Crystal record: SrAgIn2Sn (I4mm)

The starting structure is a guess, made by putting other elements into another crystal's structure, and relaxing or resizing it with learned potentials.

How was it computed?
Our DFT code relaxed the cell in PBEsol, with our DFT code's soft PAW datasets, plane waves to 420 eV, Gaussian smearing of 0.1 eV. A copy was also relaxed with the machine-learned potential PET-OMat-S and r2SCAN (VASP).

Computing times, on virtual CPUs of a shared AMD EPYC server
Method | k-points | One run
PBEsol (our DFT code) | 9×9×9 | 50 s on 1 CPU
r2SCAN (VASP) | 9×9×9 | not given
HSE06 (our DFT code) | 9×9×9 | 63 s on 12 CPUs
PET-OMat-S | n/a | under 1 s on 1 CPU
One run is the wall time to compute the 5-atom cell from scratch, at fixed geometry with those k-points, plus any analysis of its bands, orbitals and charges, which differs between methods.

PBEsol: This metal's shear constants change too much with the k-mesh or smearing to give. The density of states is a broadened average over interpolated bands, and can be 20% or more from the value at the Fermi level itself.

What does the calculation predict?
Formation energy (eV/atom): PBEsol gives −0.395, PET-OMat-S gives −0.368, r2SCAN gives −0.435
Volume per atom (Å³): PBEsol gives 26.24, PET-OMat-S gives 27.89, r2SCAN gives 27.10
Bulk modulus (GPa): PBEsol gives 51, PET-OMat-S gives 40, r2SCAN gives 49
Density of states at E_F (states/eV per atom): PBEsol gives 0.23, r2SCAN gives 0.20
Highest phonon at Γ (cm⁻¹): PBEsol gives 177, PET-OMat-S gives 159, r2SCAN gives 170

It has no band gap in PBEsol. It has none in HSE06 either.

What is known of its stability?
At 0 K, PBEsol finds no imaginary vibration at the zone centre.

Where are the atoms?
The crystal is tetragonal (I4mm). Its primitive cell in POSCAR format:
SrAgIn2Sn
1.0
0 -4.6055 0
-4.6055 0 0
2.3028 -2.3028 -6.186
Sr Ag In Sn
1 1 2 1
Direct
0.0005 0.9995 0.999
0.3895 0.6105 0.2209
0.7619 0.7381 0.4761
0.2619 0.2381 0.4761
0.6062 0.3938 0.7876